Relaxed crystal structures

CaMoF6 (R-3), relaxed in r2SCAN+U:
{"group": "R-3", "cell": {"a": 5.479, "c": 15.048}, "sites": [["Ca", "3a", 0, 0, 0], ["Mo", "3b", 0, 0, 0.5], ["F", "18f", 0.0274, 0.4023, 0.2448]]}

MoF3 (R-3c), relaxed in r2SCANh:
{"group": "R-3c", "cell": {"a": 5.205, "c": 14.493}, "sites": [["Mo", "6b", 0, 0, 0], ["F", "18e", 0.6327, 0, 0.25]]}

AgMoF8 (P4/n), relaxed in r2SCAN+U:
{"group": "P4/n", "origin": 2, "cell": {"a": 5.771, "c": 13.027}, "sites": [["Ag", "2c", 0.25, 0.25, 0.0004], ["Mo", "2c", 0.25, 0.25, 0.3572], ["F", "4d", 0, 0, 0], ["F", "2c", 0.25, 0.25, 0.2161], ["F", "2c", 0.25, 0.25, 0.4975], ["F", "8g", 0.5306, 0.3977, 0.357]]}

AgMoF8 (P21), relaxed in r2SCAN+U:
{"group": "P2_1", "cell": {"a": 5.666, "b": 5.385, "c": 12.474, "beta": 109.09}, "sites": [["Ag", "2a", 0.2502, 0, -0.001], ["Mo", "2a", 0.0786, 0.9732, 0.3165], ["F", "2a", 0.5823, 0.1891, 0.0392], ["F", "2a", 0.9185, 0.8095, 0.961], ["F", "2a", 0.2913, 0.9532, 0.2327], ["F", "2a", 0.8396, 0.806, 0.2042], ["F", "2a", 0.8665, 0.9863, 0.4], ["F", "2a", 0.3187, 0.1364, 0.4289], ["F", "2a", 0.9581, 0.2706, 0.2511], ["F", "2a", 0.2007, 0.6773, 0.3842]]}
